Relaxed crystal structures

Lu2OsIr (Fm-3m), relaxed in r2SCAN:
{"group": "Fm-3m", "cell": {"a": 6.65}, "sites": [["Lu", "8c", 0.25, 0.25, 0.25], ["Ir", "4a", 0, 0, 0], ["Os", "4b", 0.5, 0.5, 0.5]]}

LuTaOs2 (Fm-3m), relaxed in r2SCAN:
{"group": "Fm-3m", "cell": {"a": 6.464}, "sites": [["Os", "8c", 0.25, 0.25, 0.25], ["Lu", "4a", 0, 0, 0], ["Ta", "4b", 0.5, 0.5, 0.5]]}

Zr2ReOs (Fm-3m), relaxed in r2SCAN:
{"group": "Fm-3m", "cell": {"a": 6.56}, "sites": [["Zr", "8c", 0.25, 0.25, 0.25], ["Re", "4a", 0, 0, 0], ["Os", "4b", 0.5, 0.5, 0.5]]}

LuZrOs2 (Fm-3m), relaxed in r2SCAN:
{"group": "Fm-3m", "cell": {"a": 6.581}, "sites": [["Os", "8c", 0.25, 0.25, 0.25], ["Lu", "4a", 0, 0, 0], ["Zr", "4b", 0.5, 0.5, 0.5]]}
